Relaxed surfaces of Cs2Ba4CuZn4Ge5Si24 (I-4)

Miller indices refer to the conventional cell with roughly a = 10.7 Å, c = 15.2 Å. A slab's termination, or an adsorbate's site, needn't be the most stable one. Unless it was free, the lattice is the bulk crystal's, which may come from another functional.

A (101) slab (8 Ba, 4 Cs, 2 Cu, 10 Ge, 48 Si and 8 Zn atoms), relaxed in r2SCAN with the first 39 atoms held:
80
Lattice="10.6959 0 0 -5.348 9.2823 0 0 0 32.7717" pbc="T T F"
Si 3.285 1.892 12.477
Ba -0.005 3.092 12.461
Si 5.373 5.512 12.467
Si 5.333 0.647 12.559
Si 3.259 4.295 12.57
Si 7.444 4.327 12.57
Ba -2.613 7.769 12.555
Ba 2.613 7.763 12.562
Ge 0 0 13.628
Si 0.008 6.162 13.838
Ge 2.072 1.187 14.482
Ge 8.624 1.204 14.458
Ge 5.333 6.893 14.479
Si -2.009 5.033 14.62
Si 1.991 5.016 14.599
Si 0.015 8.493 14.596
Si -1.224 3.051 15.808
Si 1.224 3.079 15.768
Cs 5.348 3.101 15.813
Si -3.317 6.668 15.804
Zn 3.257 6.657 15.838
Zn -2.028 8.791 15.839
Si 2.063 8.834 15.796
Ba 5.353 9.223 16.932
Si 7.437 0.447 18.028
Si 2.009 2.627 18.035
Si 8.705 2.601 18.026
Cs 0 6.201 17.999
Si 6.594 6.28 18.037
Si 3.252 0.458 18.058
Si 4.102 6.264 18.061
Si 5.323 0.76 19.209
Si 3.317 4.291 19.176
Zn 7.439 4.319 19.154
Si -0.008 2.269 19.36
Si -3.378 8.191 19.392
Si 3.378 8.183 19.405
Ge 5.363 3.118 19.834
Cu 0 0.019 20.184
Ba 0.013 6.203 8.206
Cs 5.348 3 9.302
Si -1.164 3.153 9.421
Si 1.159 3.194 9.385
Si -2.04 8.706 9.435
Si 2.057 8.737 9.395
Si -3.183 6.694 9.459
Si 3.226 6.707 9.467
Zn 2.098 1.237 10.359
Si 8.693 1.152 10.379
Si 5.357 6.93 10.453
Si -1.968 5.058 10.646
Si 1.98 5.082 10.625
Si 0.02 8.42 10.618
Ge 0.046 0.01 11.057
Cu 0.002 6.167 11.451
Zn 7.384 1.917 12.397
Ba 5.319 6.143 21.135
Ba 2.679 1.647 21.242
Ba 8.04 1.599 21.233
Zn 2.036 5.031 21.194
Si 0.018 8.646 21.236
Si -0.021 3.776 21.259
Si -2.08 4.996 21.259
Si -2.067 7.406 21.276
Si 2.072 7.438 21.27
Si -5.322 9.28 22.538
Ge 5.361 3.112 22.561
Si 0.105 2.317 23.228
Si -3.353 8.107 23.247
Ge 5.432 0.721 23.317
Ge 3.243 4.28 23.316
Ge 7.437 4.314 23.338
Si 3.315 8.171 23.272
Si 6.399 6.245 24.202
Si 4.147 6.23 24.325
Zn 3.166 0.604 24.36
Zn 8.618 2.396 24.355
Cs 0.1 6.166 24.532
Si 7.412 0.373 24.594
Si 1.979 2.65 24.558

A (101) slab (8 Ba, 4 Cs, 2 Cu, 10 Ge, 48 Si and 8 Zn atoms), relaxed in r2SCAN with the first 40 atoms held:
80
Lattice="10.6959 0 0 -5.348 9.2823 0 0 0 32.7981" pbc="T T F"
Ge 5.348 3.12 12.561
Si 0.008 -0.001 12.771
Ge 5.333 0.731 13.412
Ge 3.276 4.324 13.391
Ge 7.42 4.307 13.416
Si 0.015 2.331 13.53
Si -3.357 8.136 13.533
Si 3.339 8.153 13.554
Si 7.379 0.505 14.738
Si 2.063 2.672 14.73
Cs 0 6.22 14.747
Si 4.124 6.171 14.742
Si 6.572 6.199 14.701
Zn 3.257 0.494 14.772
Zn 8.668 2.628 14.773
Ba 5.353 3.06 15.866
Cs 0 0.039 16.932
Si 4.102 0.101 16.994
Si 6.594 0.118 16.97
Si 2.089 3.567 16.962
Si 8.6 3.578 16.991
Si 3.357 5.721 16.959
Si 7.357 5.747 16.968
Si -0.025 3.88 18.143
Si -2.031 7.411 18.11
Zn 2.091 7.439 18.087
Si 3.378 2.02 18.339
Si 7.318 2.029 18.326
Si 5.34 5.389 18.294
Ge 0.015 6.238 18.767
Cu 5.348 3.139 19.118
Ba 5.343 0.05 20.136
Si 0.025 2.47 20.143
Zn -3.32 8.158 20.097
Si 2.096 1.284 20.246
Si 8.607 1.252 20.246
Ba 2.735 4.726 20.231
Ba 7.96 4.721 20.238
Si 5.333 6.887 20.235
Si 3.285 8.131 20.152
Cs 0.008 6.11 8.158
Si 7.529 0.545 8.448
Si 8.628 2.53 8.439
Si 2.081 2.574 8.428
Si 4.188 6.317 8.425
Si 6.47 6.342 8.422
Si 3.213 0.59 8.48
Zn 7.446 4.376 9.301
Si 5.37 0.782 9.403
Si 3.357 4.303 9.353
Si 0.012 2.195 9.492
Si -3.39 8.234 9.553
Si 3.366 8.187 9.598
Ge 5.406 3.145 9.989
Cu 5.34 9.275 10.372
Zn 2.018 5.028 11.335
Si -0.023 3.739 11.437
Si -2.062 5.017 11.387
Si 0.015 8.636 11.396
Ba 5.325 6.223 11.535
Si -2.085 7.421 11.475
Si 2.072 7.436 11.5
Ba 2.611 1.587 11.59
Ba 8.083 1.588 11.594
Ge 0.012 6.23 21.334
Si 5.358 3.132 21.491
Si 7.319 1.954 22.229
Ge 0.05 3.837 22.209
Ge -2.105 7.403 22.209
Ge 2.074 7.441 22.226
Si 3.31 2.054 22.294
Si 5.436 5.438 22.267
Si 6.413 0.069 23.233
Si 4.126 0.062 23.332
Zn 8.46 3.783 23.268
Zn 3.25 5.48 23.299
Cs -5.248 9.275 23.391
Si 1.959 3.474 23.661
Si -3.367 5.877 23.654
Ba -0.135 6.176 24.575
